Relaxed structures from a DFT study of randomly placed Si atoms on Rh sites in Rh2Si (Pnma); 6.2 per 100 lattice sites, or 9% of the Rh sites

They can include metastable forms, forms that only their symmetry keeps from distorting, and reference structures, such as a clean host or a free molecule. Many lattices were held, and may come from another functional. Learned potentials proposed many of the starting structures, and made any amorphous part.

A periodic cell (116 Rh and 76 Si atoms), relaxed in PBEsol with the lattice free:
192
Lattice="5.3395 -11.7616 0.091 10.7656 7.8829 0.0263 0.0848 -0.0727 14.8987" pbc="T T T"
Si 4.621 -6.786 0.495
Rh 10.029 4.74 0.5
Rh 9.83 -6.875 0.566
Rh 9.928 -2.884 0.557
Rh 15.242 -2.934 0.612
Rh 4.322 0.847 0.6
Rh 4.238 -2.761 0.671
Si 9.715 1.016 0.692
Si 6.872 4.913 0.737
Si 1.481 1.057 0.782
Si 7.178 -6.832 0.886
Si 6.742 -2.921 0.853
Si 1.59 -2.749 0.882
Si 6.709 0.939 0.906
Si 12.291 -2.928 0.959
Si 12.202 0.898 1.011
Rh 2.69 -5.014 1.21
Rh 8.308 -0.808 1.42
Rh 8.205 -4.794 1.486
Rh 13.649 -0.958 1.511
Rh 8.299 2.793 1.488
Rh 8.176 -8.842 1.595
Rh 13.612 -4.903 1.56
Si 3.148 -0.915 1.913
Rh 10.923 -4.876 2.139
Rh 5.471 -4.979 2.198
Rh 10.902 -0.771 2.193
Rh 5.543 2.945 2.179
Rh 5.579 -0.968 2.292
Rh 10.903 2.785 2.354
Rh 10.951 6.687 2.428
Rh 5.407 -8.919 2.576
Si 14.995 -3.177 2.94
Si 9.524 -2.927 2.898
Si 9.561 4.826 2.887
Si 9.536 -6.851 2.954
Rh 2.152 -3.003 3.123
Si 4.525 -3.033 3.147
Si 4.38 1.053 3.076
Rh 7.207 4.911 3.143
Si 4.502 -6.795 3.202
Rh 1.964 0.831 3.157
Si 9.512 1.044 3.21
Rh 7.148 -6.859 3.315
Rh 7.148 -2.976 3.265
Rh 12.826 0.948 3.333
Rh 7.18 0.98 3.293
Rh 12.634 -2.751 3.36
Si 14.201 -0.935 4.075
Rh 8.987 -4.906 4.223
Rh 8.946 -8.774 4.309
Si 11.65 -4.889 4.316
Rh 3.727 -1.014 4.314
Rh 9.017 -1.005 4.256
Rh 3.681 -4.928 4.382
Si 6.43 2.937 4.45
Rh 8.818 3.066 4.409
Si 11.617 -0.861 4.491
Rh 14.009 -4.879 4.608
Si 1.33 -1.072 4.596
Si 6.607 -1.005 4.598
Si 12.086 3.021 4.55
Si 6.632 -8.834 4.703
Si 6.671 -4.886 4.734
Rh 10.66 4.963 5.121
Rh 10.626 -2.964 5.229
Rh 10.704 1.123 5.243
Rh 10.665 -6.814 5.303
Rh 15.451 -2.588 5.31
Rh 5.291 1.036 5.302
Rh 5.326 -3.018 5.41
Rh 5.417 -6.737 5.46
Si 7.855 4.852 5.723
Si 13.039 -2.903 5.785
Rh 2.486 0.884 5.919
Rh 2.613 -2.931 6.005
Rh 7.965 -2.91 6.038
Rh 13.483 0.863 5.983
Rh 8.007 0.961 6.022
Rh 8.14 -6.861 6.289
Si 3.849 2.717 6.544
Si 9.389 -4.816 6.579
Si 9.361 -0.991 6.678
Si 9.423 2.819 6.732
Si 3.997 -4.892 6.775
Rh 12.033 -4.877 6.785
Si 3.874 -1.036 6.776
Si 14.693 -4.782 6.882
Rh 11.866 -1.127 6.913
Si 14.624 -0.94 6.947
Rh 11.776 2.968 6.943
Rh 0.878 -1.014 6.963
Rh 6.261 -0.963 6.969
Rh 6.314 3.159 6.992
Rh 6.247 -8.872 7.053
Rh 6.587 -4.869 7.369
Rh 9.795 4.883 7.836
Si 9.967 -7.073 7.886
Rh 10.113 0.888 7.939
Rh 9.878 -2.963 8.005
Rh 4.5 0.954 7.979
Rh 4.498 -6.838 8.095
Rh 4.615 -2.964 8.098
Si 6.854 1.027 8.071
Si 1.518 -2.934 8.247
Rh 15.335 -2.898 8.164
Si 12.454 0.99 8.242
Si 1.596 0.961 8.267
Si 7.268 4.888 8.309
Si 6.789 -7.007 8.414
Si 12.257 -2.97 8.372
Si 6.964 -2.724 8.353
Rh 8.273 2.746 8.943
Rh 8.42 -8.686 8.958
Rh 2.855 -4.893 9.001
Rh 2.849 -1.006 8.978
Rh 13.607 -4.841 9.059
Rh 13.558 -0.985 9.105
Rh 8.249 -0.745 9.065
Rh 10.723 -5.32 9.324
Si 8.066 -4.909 9.352
Rh 10.944 3.074 9.599
Rh 5.653 -0.876 9.825
Rh 5.701 2.655 9.802
Rh 10.866 6.862 9.807
Rh 5.506 -8.766 9.919
Rh 5.553 -4.914 9.933
Rh 10.818 -1.02 9.858
Si 9.892 -3.178 10.318
Si 9.911 1.09 10.297
Si 4.163 -3.008 10.444
Si 4.071 0.939 10.357
Si 9.607 4.919 10.395
Si 4.107 -6.888 10.484
Si 14.944 -2.908 10.524
Si 9.725 -7.088 10.566
Si 7.236 0.924 10.613
Rh 7.345 -6.838 10.715
Rh 1.811 -2.932 10.665
Rh 7.431 -2.92 10.72
Rh 1.786 0.962 10.682
Rh 7.232 4.809 10.672
Rh 12.453 -3.014 10.758
Rh 12.422 1.026 10.794
Si 8.928 -1.203 11.493
Rh 9.122 -4.951 11.65
Rh 3.574 -1.037 11.682
Rh 9.051 2.783 11.665
Rh 8.906 -8.883 11.826
Rh 3.404 -4.998 11.765
Si 11.705 -5.024 11.816
Rh 14.12 -4.848 11.948
Rh 14.124 -0.983 11.881
Si 11.811 3.018 11.89
Si 1.193 -0.977 12.022
Si 11.803 -0.818 12.039
Si 6.677 -4.969 12.14
Si 6.319 -1.158 12.08
Si 6.658 2.955 12.07
Si 6.571 -8.86 12.152
Rh 5.323 0.964 12.536
Rh 10.49 -2.791 12.634
Rh 10.621 4.953 12.648
Rh 5.259 -6.925 12.675
Rh 5.201 -3.109 12.683
Rh 5.127 -10.773 12.767
Rh 10.652 -6.922 12.815
Rh 8.004 0.503 12.869
Si 13.035 -2.969 13.12
Rh 10.7 1.269 13.365
Rh 7.986 4.82 13.44
Rh 7.97 -6.887 13.478
Rh 7.929 -3.119 13.504
Rh 2.466 -2.997 13.469
Rh 2.544 0.944 13.463
Rh 13.543 0.992 13.895
Si 3.959 -4.795 14.027
Si 3.932 -1.029 13.989
Si 9.301 -1.131 14.095
Si 9.011 2.85 14.088
Si 9.325 -8.949 14.203
Si 9.399 -4.937 14.163
Si 14.685 -1.128 14.17
Si 9.372 6.715 14.194
Rh 11.85 -4.777 14.286
Rh 11.824 -1.152 14.363
Rh 6.31 -1.06 14.432
Rh 6.42 2.743 14.406
Rh 6.221 -5.05 14.509
Rh 0.933 -1.012 14.45
Si 11.724 3.122 14.484
Rh 6.19 -8.721 14.613

A periodic cell (116 Rh and 76 Si atoms), relaxed in PBEsol with the lattice free:
192
Lattice="-10.8792 -3.8952 -7.3139 -11.0274 3.8641 7.568 0.095 11.5988 -7.4199" pbc="T T T"
Rh -10.595 6.731 -12.471
Si -12.172 8.641 -12.073
Si -6.782 8.829 -11.767
Si -11.876 4.857 -11.71
Rh -14.516 8.603 -11.441
Rh -9.175 8.672 -11.116
Rh -7.128 6.744 -10.739
Rh -12.625 6.809 -10.509
Si -9.506 6.573 -10.161
Si -9.506 2.795 -10.122
Rh -5.543 8.707 -9.646
Rh -16.763 9.11 -9.613
Rh -10.957 0.819 -9.549
Rh -10.997 4.79 -9.497
Si -11.22 8.602 -9.544
Rh -13.798 4.695 -8.818
Rh -8.286 4.897 -8.657
Rh -13.605 8.64 -8.634
Si -6.784 6.636 -8.316
Rh -7.968 8.704 -8.336
Si -1.612 10.621 -8.317
Si -12.496 6.497 -8.164
Si -12.513 10.77 -8.235
Si -6.858 10.766 -8.163
Si -12.323 2.816 -8.093
Si -7.022 2.987 -8.015
Rh -15.626 6.762 -7.983
Rh -10.2 7.054 -7.913
Si -17.664 10.673 -7.913
Rh -9.838 -1.121 -7.786
Rh -9.946 2.852 -7.785
Rh -4.538 10.543 -7.815
Rh -4.528 6.876 -7.664
Rh -10.233 10.321 -7.725
Rh -15.324 10.595 -7.693
Rh -11.65 -3.052 -6.923
Rh -11.737 0.858 -6.84
Rh -17.213 4.851 -6.794
Si -11.803 8.608 -6.804
Si -6.054 8.633 -6.831
Rh -6.013 4.711 -6.706
Rh -11.723 4.78 -6.747
Si -14.837 4.875 -6.591
Rh -17.265 8.73 -6.637
Si -3.496 8.712 -6.644
Si -14.813 0.907 -6.507
Si -9.385 0.908 -6.515
Si -9.401 4.803 -6.471
Si -14.958 8.58 -6.525
Si -9.289 8.68 -6.28
Si -20.319 8.579 -6.171
Si -9.404 -2.684 -6.071
Rh -7.987 6.72 -6.127
Rh -13.458 6.884 -5.984
Rh -13.415 -1.08 -5.893
Rh -13.45 2.823 -5.869
Rh -13.227 10.31 -5.947
Rh -7.949 10.627 -5.903
Rh -2.464 10.691 -5.949
Rh -19.037 10.775 -5.876
Rh -7.759 -0.864 -5.842
Rh -7.936 2.79 -5.804
Rh -18.887 6.697 -5.678
Si -2.094 6.784 -5.666
Si -4.811 2.968 -5.555
Rh -10.809 6.959 -5.16
Rh -5.236 10.472 -5.169
Rh -16.189 2.957 -5.065
Si -16.308 10.577 -5.058
Rh -16.189 6.739 -5.044
Rh -10.573 2.642 -4.921
Rh -10.674 10.612 -4.942
Rh -10.405 -0.646 -4.844
Rh -5.607 6.785 -4.721
Si -12.297 0.902 -4.507
Si -6.737 4.635 -4.477
Si -17.602 4.807 -4.455
Si -6.591 12.396 -4.528
Si -12.212 12.581 -4.459
Si -17.536 1.108 -4.415
Si -12.063 4.839 -4.42
Si -6.666 8.837 -4.387
Si -6.54 0.951 -4.321
Rh -3.661 4.739 -4.32
Rh -3.415 8.562 -4.319
Si -12.204 8.774 -4.262
Rh -14.83 12.584 -4.274
Rh -14.424 4.857 -4.22
Si -17.614 8.499 -4.217
Rh -14.586 0.908 -4.111
Rh -9.046 4.987 -4.096
Rh -14.734 8.905 -4.127
Rh -8.932 8.58 -3.989
Rh -8.939 12.658 -3.984
Si -8.977 1.037 -3.872
Rh -19.929 4.75 -3.896
Rh -19.938 8.575 -3.868
Rh -12.636 -1.156 -3.164
Rh -1.961 2.825 -3.234
Rh -12.766 2.9 -3.183
Rh -1.759 6.658 -3.243
Rh -12.891 10.744 -3.172
Rh -7.46 -0.882 -3.063
Rh -7.454 2.806 -3.066
Si -7.46 6.719 -3.103
Rh -12.767 6.811 -3.14
Rh -7.231 10.674 -3
Si -15.133 2.919 -2.931
Si -15.123 6.821 -2.909
Si -4.179 10.495 -2.936
Si -4.245 -0.97 -2.778
Rh -17.915 2.994 -2.827
Rh -18.048 6.549 -2.846
Si -4.083 6.675 -2.805
Si -10.011 6.808 -2.775
Si -14.987 -1.03 -2.706
Si -4.256 2.903 -2.736
Si -9.765 3.082 -2.679
Si -9.586 10.682 -2.735
Si -20.461 2.81 -2.588
Si -9.724 -0.967 -2.515
Si -15.181 10.692 -2.538
Rh -11.021 0.987 -2.291
Rh -5.677 4.882 -2.321
Rh -5.628 8.488 -2.29
Rh -16.8 0.545 -2.165
Rh -5.609 0.947 -2.171
Rh -11.141 4.868 -2.119
Rh -11.089 8.823 -2.123
Rh -11.135 12.586 -2.128
Rh -16.547 8.765 -2.023
Si -16.818 4.85 -1.58
Rh -13.896 1.029 -1.469
Rh -13.879 4.786 -1.541
Rh -2.895 4.809 -1.454
Rh -2.946 0.981 -1.397
Rh -8.345 4.955 -1.38
Rh -8.313 8.596 -1.352
Rh -13.84 8.762 -1.361
Rh -13.88 12.534 -1.351
Rh -8.479 0.92 -1.234
Rh -19.542 0.413 -1.108
Rh -8.588 13.026 -1.116
Rh -19.172 4.748 -1.03
Si -1.413 2.852 -0.867
Si -12.302 10.678 -0.876
Si -12.397 2.889 -0.792
Si -7.058 2.922 -0.697
Si -12.448 6.824 -0.743
Si -7.182 10.722 -0.655
Rh -15.818 2.91 -0.634
Si -6.983 6.759 -0.559
Si -18.254 2.416 -0.542
Rh -15.575 6.701 -0.549
Rh -10.083 2.922 -0.365
Rh -4.659 2.92 -0.421
Rh -4.603 6.734 -0.449
Rh -9.946 10.671 -0.366
Rh -10.109 6.813 -0.336
Si -10.19 14.535 -0.072
Rh -11.873 0.925 0.584
Rh -6.353 1.007 0.593
Rh -11.907 4.843 0.588
Rh -6.348 4.799 0.587
Rh -11.86 12.55 0.643
Si -14.531 4.831 0.655
Rh -11.95 8.859 0.686
Si -14.505 0.845 0.786
Si -14.626 8.793 0.835
Si -4.018 0.971 0.868
Si -9.524 0.934 1.038
Si -9.49 4.848 0.99
Rh -16.918 4.909 1
Si -9.509 8.703 1.026
Rh -16.953 0.943 1.053
Rh -13.566 2.874 1.502
Rh -8.098 2.902 1.59
Rh -13.496 6.792 1.552
Rh -8.044 6.762 1.622
Si -15.941 2.896 1.942
Rh -10.833 2.909 2.366
Rh -5.522 2.881 2.506
Rh -10.772 6.707 2.455
Rh -10.739 10.607 2.452
Si -12.312 4.838 2.978
Rh -14.96 4.812 3.13
Si -12.122 8.543 3.144
Rh -8.973 4.787 3.432
Si -7.563 2.909 4.117
Rh -12.968 2.924 4.265
Si -10.086 2.916 4.599
Rh -11.214 4.88 5.237

A periodic cell (116 Rh and 76 Si atoms), relaxed in PBEsol with the lattice free:
192
Lattice="-10.8395 -7.809 -0.0519 -10.8183 7.7771 -0.0646 -0.0703 0.0133 -14.9241" pbc="T T T"
Si -11.652 4.925 -14.682
Rh -6.532 -2.912 -14.613
Rh -17.203 0.911 -14.476
Rh -11.756 -6.816 -14.441
Rh -17.397 -3.113 -14.412
Rh -11.76 -2.992 -14.419
Rh -11.987 1.047 -14.439
Si -14.879 0.738 -14.297
Si -20.223 0.97 -14.258
Si -9.561 0.959 -14.272
Rh -6.478 1.127 -14.333
Si -9.134 4.819 -14.3
Si -14.88 -2.99 -14.166
Si -4.177 -2.842 -14.131
Si -4.022 0.986 -14.112
Si -9.415 -2.954 -13.988
Rh -2.554 -1.151 -13.585
Rh -13.469 -4.924 -13.502
Rh -8.075 -4.882 -13.487
Rh -13.527 -1.06 -13.538
Rh -18.913 -0.98 -13.51
Rh -8.064 -0.953 -13.479
Si -13.589 2.822 -13.237
Si -7.687 2.9 -13.115
Rh -11.08 3.13 -12.937
Rh -16.241 -1.027 -12.771
Rh -10.759 -0.908 -12.777
Rh -16.228 2.912 -12.797
Rh -10.789 6.712 -12.799
Rh -10.753 -4.887 -12.703
Rh -5.327 -1.049 -12.744
Rh -5.353 2.904 -12.531
Si -6.698 -2.969 -12.068
Si -17.542 0.917 -12.068
Si -12.127 -6.843 -12.043
Si -12.087 -2.92 -12.042
Si -12.088 0.938 -12.046
Rh -9.003 1.227 -11.967
Si -12.142 4.938 -11.967
Si -17.376 -2.924 -11.922
Si -6.537 0.913 -11.893
Rh -14.498 0.992 -11.91
Rh -9.042 4.721 -11.923
Rh -14.488 -2.983 -11.795
Rh -19.901 0.938 -11.824
Rh -14.462 4.742 -11.839
Rh -9.065 -2.951 -11.672
Rh -3.652 0.929 -11.725
Rh -12.826 -0.976 -10.857
Rh -12.721 2.852 -10.752
Rh -7.296 -4.938 -10.688
Rh -12.679 -4.812 -10.698
Rh -18.311 -1.142 -10.661
Rh -7.174 -1.014 -10.74
Rh -1.95 -0.971 -10.66
Si -9.533 -0.861 -10.745
Si -15.149 -1.046 -10.638
Si -10.029 2.905 -10.645
Si -9.887 6.857 -10.612
Si -15.184 2.793 -10.484
Si -9.74 -4.866 -10.445
Si -4.335 -1.038 -10.421
Rh -7.509 3.033 -10.442
Si -4.172 2.906 -10.323
Rh -10.958 0.875 -9.864
Rh -11.048 -6.822 -9.756
Rh -16.41 0.735 -9.816
Rh -11.081 4.876 -9.779
Rh -5.584 -3.071 -9.694
Rh -16.333 -2.922 -9.724
Rh -5.623 1.03 -9.672
Rh -10.979 -2.576 -9.621
Si -8.662 4.918 -9.397
Rh -19.215 1.013 -9.054
Rh -8.362 0.72 -8.999
Rh -2.916 0.891 -8.965
Rh -8.335 -2.745 -8.943
Rh -13.859 4.474 -8.758
Rh -13.565 -2.858 -8.71
Si -12.492 -0.703 -8.635
Rh -13.937 1.386 -8.62
Si -12.494 -5.064 -8.379
Si -7.302 -4.818 -8.284
Si -1.546 -1.059 -8.275
Si -6.794 -0.978 -8.286
Si -18.057 -0.894 -8.291
Si -12.056 2.863 -8.331
Si -9.881 -0.909 -8.188
Si -6.787 2.951 -8.213
Rh -9.658 3.054 -8.224
Si -15.55 -0.958 -8.083
Rh -9.826 6.706 -8.112
Rh -10.092 -4.754 -8.044
Rh -4.507 -1.056 -7.99
Rh -4.463 2.91 -7.915
Si -15.625 3.014 -7.875
Si -11.629 -3.065 -7.21
Rh -17.074 1.067 -7.153
Rh -17.038 -2.735 -7.141
Rh -11.388 0.743 -7.072
Rh -11.715 -6.863 -7.03
Rh -6.311 -2.987 -6.962
Rh -11.637 4.855 -7.01
Rh -6.316 0.967 -6.923
Si -20.202 0.961 -6.765
Si -8.986 -3.077 -6.709
Si -3.896 0.953 -6.661
Si -9.046 1.239 -6.725
Si -14.792 -2.976 -6.553
Rh -13.647 -0.906 -6.595
Si -9.35 4.9 -6.577
Si -14.7 4.938 -6.541
Si -14.874 1.067 -6.423
Rh -13.353 2.879 -6.188
Rh -13.259 -4.726 -6.069
Rh -8.219 -0.855 -6.055
Rh -7.835 3.134 -6.073
Rh -18.812 -0.935 -6.05
Rh -2.523 -0.945 -5.976
Rh -7.947 -4.966 -5.911
Si -10.684 -1.235 -5.799
Rh -10.675 -4.929 -5.328
Rh -16.107 -0.903 -5.298
Rh -10.657 6.816 -5.265
Rh -5.252 -1.066 -5.193
Rh -10.398 2.719 -5.236
Rh -16.076 2.88 -5.181
Rh -5.177 3.129 -5.169
Si -12.042 1.029 -4.826
Si -17.482 -2.886 -4.65
Si -12.043 -6.836 -4.598
Si -11.835 -2.999 -4.574
Si -17.481 0.997 -4.592
Si -12.004 4.878 -4.645
Si -6.658 -2.93 -4.535
Si -6.203 0.994 -4.543
Rh -9.16 -2.837 -4.317
Rh -14.144 -2.67 -4.265
Rh -19.826 0.955 -4.291
Rh -3.611 1.015 -4.263
Rh -14.356 4.825 -4.25
Rh -8.979 4.874 -4.261
Rh -14.274 0.826 -4.216
Si -8.832 0.978 -4.149
Rh -7.365 2.751 -3.397
Rh -12.591 2.929 -3.41
Rh -12.605 -4.877 -3.274
Rh -18.053 -0.972 -3.275
Rh -7.306 -0.939 -3.268
Si -12.765 -0.964 -3.179
Rh -1.868 -0.929 -3.232
Si -9.848 -4.877 -3.061
Rh -7.457 -4.715 -3.082
Si -14.941 -4.82 -2.966
Si -15.395 -0.984 -2.991
Si -9.622 6.827 -2.967
Si -9.612 -1.034 -2.883
Si -4.216 -0.982 -2.943
Si -14.936 2.901 -2.923
Si -9.73 3.011 -2.908
Rh -10.948 0.812 -2.69
Rh -16.428 -3.065 -2.445
Rh -16.413 1.108 -2.353
Rh -10.979 -6.835 -2.257
Rh -5.543 -2.939 -2.268
Rh -11.102 -2.819 -2.301
Rh -10.994 4.935 -2.345
Rh -5.6 0.984 -2.24
Si -8.377 -2.97 -1.641
Rh -13.654 0.683 -1.582
Rh -19.102 0.911 -1.552
Rh -8.264 4.765 -1.583
Rh -13.689 -2.906 -1.517
Rh -8.348 0.987 -1.496
Rh -2.882 1.054 -1.495
Rh -13.492 4.864 -1.311
Si -12.475 2.728 -1.09
Si -6.866 2.871 -1.036
Si -1.526 -0.798 -0.903
Si -12.319 -4.876 -0.84
Si -17.873 -1.066 -0.841
Si -6.909 -0.828 -0.811
Si -17.625 2.782 -0.848
Si -12.256 -1.049 -0.68
Rh -9.841 -4.769 -0.645
Rh -9.842 -1.152 -0.556
Rh -15.541 -1.149 -0.619
Rh -10.13 2.953 -0.57
Rh -4.571 -0.91 -0.545
Rh -4.559 2.926 -0.506
Rh -9.983 6.708 -0.538
Rh -15.14 2.848 -0.421
